Relaxed structures from a DFT study of atomic B adsorbed on Co/Si-terminated CoSi(100)

They can include metastable forms and reference structures, such as a clean host or a free molecule. Learned potentials proposed many of the starting structures, and made any amorphous part.

A slab (BCo48Si48), relaxed in rev-vdW-DF2 with the first 48 atoms held:
97
Lattice="12.4992 0 0 -3.1248 9.3744 0 0 0 20" pbc="T T F"
Co 0 2.219 6
Co 6.25 2.219 6
Co 3.125 5.344 6
Co 9.374 5.344 6
Co 0 8.469 6
Co 6.25 8.469 6
Si 0.983 0 6.055
Si 7.232 0 6.055
Si 4.107 3.125 6.055
Si 10.357 3.125 6.055
Si 0.983 6.25 6.055
Si 7.232 6.25 6.055
Si 4.687 0.58 6.874
Si 10.937 0.58 6.874
Co 2.468 1.562 6.929
Co 8.718 1.562 6.929
Si 1.562 3.704 6.874
Si 7.812 3.704 6.874
Co -0.657 4.687 6.929
Co 5.593 4.687 6.929
Si -1.562 6.829 6.874
Si 4.687 6.829 6.874
Co 2.468 7.812 6.929
Co 8.718 7.812 6.929
Co 4.687 2.468 8.21
Co 10.937 2.468 8.21
Co 1.562 5.593 8.21
Co 7.812 5.593 8.21
Co -1.562 8.718 8.21
Co 4.687 8.718 8.21
Si 0.58 1.562 8.264
Si 6.829 1.562 8.264
Si 3.704 4.687 8.264
Si 9.954 4.687 8.264
Si 0.58 7.812 8.264
Si 6.829 7.812 8.264
Co 5.344 0 9.139
Co 11.594 0 9.139
Si 3.125 0.983 9.084
Si 9.374 0.983 9.084
Co 2.219 3.125 9.139
Co 8.469 3.125 9.139
Si 0 4.107 9.084
Si 6.25 4.107 9.084
Co -0.906 6.25 9.139
Co 5.344 6.25 9.139
Si 3.125 7.232 9.084
Si 9.374 7.232 9.084
Co -0.011 2.225 10.405
Co 6.263 2.21 10.42
Co 3.142 5.329 10.422
Co 9.382 5.35 10.421
Co 0.019 8.471 10.441
Co 6.264 8.466 10.422
Si 4.107 3.105 10.506
Si 10.34 3.155 10.465
Si 0.989 6.251 10.5
Si 7.23 6.256 10.496
Si -2.133 9.37 10.516
Si 4.109 9.368 10.496
Si 4.699 0.554 11.327
Si 10.923 0.565 11.303
Co 8.73 1.541 11.308
Si 1.592 3.709 11.294
Si 7.808 3.702 11.303
Co -0.64 4.682 11.304
Co 5.606 4.656 11.311
Si -1.556 6.817 11.293
Si 4.704 6.807 11.301
Co 2.507 7.771 11.308
Co 8.743 7.798 11.307
Co 2.497 1.514 11.38
Si 0.389 1.814 12.631
Co 4.765 2.478 12.62
Co 10.857 2.543 12.579
Co 1.619 5.59 12.619
Co 7.859 5.629 12.61
Co 4.773 8.727 12.608
Co -1.465 8.705 12.661
Si 6.895 1.551 12.825
Si 3.736 4.632 12.89
Si 9.972 4.706 12.855
Si 0.676 7.787 12.887
Si 6.913 7.826 12.888
Co 11.686 0.01 13.397
Co 8.445 3.093 13.411
Co -0.914 6.226 13.407
Co 5.359 6.201 13.393
Co 2.336 9.28 13.412
Si 9.461 0.95 13.488
Co 2.127 3.02 13.451
Si 0.04 4.147 13.518
Si 6.346 4.08 13.479
Si 3.259 7.154 13.471
Si 9.465 7.195 13.476
B 1.653 0.965 13.781
Si 3.558 0.955 13.771

A slab (BCo48Si48), relaxed in rev-vdW-DF2 with the first 48 atoms held:
97
Lattice="12.4992 0 0 -3.1248 9.3744 0 0 0 20" pbc="T T F"
Co 0 2.219 6
Co 6.25 2.219 6
Co 3.125 5.344 6
Co 9.374 5.344 6
Co 0 8.469 6
Co 6.25 8.469 6
Si 0.983 0 6.055
Si 7.232 0 6.055
Si 4.107 3.125 6.055
Si 10.357 3.125 6.055
Si 0.983 6.25 6.055
Si 7.232 6.25 6.055
Si 4.687 0.58 6.874
Si 10.937 0.58 6.874
Co 2.468 1.562 6.929
Co 8.718 1.562 6.929
Si 1.562 3.704 6.874
Si 7.812 3.704 6.874
Co -0.657 4.687 6.929
Co 5.593 4.687 6.929
Si -1.562 6.829 6.874
Si 4.687 6.829 6.874
Co 2.468 7.812 6.929
Co 8.718 7.812 6.929
Co 4.687 2.468 8.21
Co 10.937 2.468 8.21
Co 1.562 5.593 8.21
Co 7.812 5.593 8.21
Co -1.562 8.718 8.21
Co 4.687 8.718 8.21
Si 0.58 1.562 8.264
Si 6.829 1.562 8.264
Si 3.704 4.687 8.264
Si 9.954 4.687 8.264
Si 0.58 7.812 8.264
Si 6.829 7.812 8.264
Co 5.344 0 9.139
Co 11.594 0 9.139
Si 3.125 0.983 9.084
Si 9.374 0.983 9.084
Co 2.219 3.125 9.139
Co 8.469 3.125 9.139
Si 0 4.107 9.084
Si 6.25 4.107 9.084
Co -0.906 6.25 9.139
Co 5.344 6.25 9.139
Si 3.125 7.232 9.084
Si 9.374 7.232 9.084
Co 0.028 2.212 10.408
Co 6.259 2.221 10.425
Si 10.377 3.094 10.438
Co 3.135 5.343 10.429
Co 9.381 5.33 10.429
Co 0.004 8.463 10.426
Co 6.255 8.46 10.425
Si 7.228 0.003 10.5
Si 4.111 3.132 10.495
Si 0.982 6.261 10.494
Si 7.238 6.258 10.529
Si -2.142 9.369 10.487
Si 4.686 0.567 11.305
Si 10.921 0.561 11.278
Co 2.486 1.541 11.304
Co 8.716 1.561 11.301
Si 1.581 3.705 11.299
Si 7.799 3.717 11.306
Co -0.608 4.669 11.28
Co 5.625 4.675 11.315
Si -1.595 6.826 11.342
Si 4.69 6.83 11.302
Co 2.474 7.788 11.315
Co 8.72 7.805 11.358
Co 10.996 2.449 12.56
Co 4.734 2.492 12.609
Si 10.058 4.473 12.606
Co 1.58 5.624 12.628
Co -1.519 8.762 12.61
Co 4.728 8.752 12.619
Co 7.919 5.601 12.727
Si 0.626 1.583 12.82
Si 3.733 4.69 12.844
Si 6.862 1.554 12.868
Si 0.569 7.765 12.868
Si 6.865 7.845 12.898
Co 11.515 0.116 13.432
Co 2.227 3.086 13.4
Co 8.443 3.12 13.437
Co 5.339 6.218 13.401
Co 2.197 9.32 13.403
Si 3.22 0.945 13.469
Si 9.407 0.994 13.488
Si 0.101 4.051 13.482
Si 6.305 4.08 13.484
Co -1.036 6.12 13.483
Si 3.215 7.203 13.471
Si 9.414 7.596 13.735
B 9.498 5.704 13.972
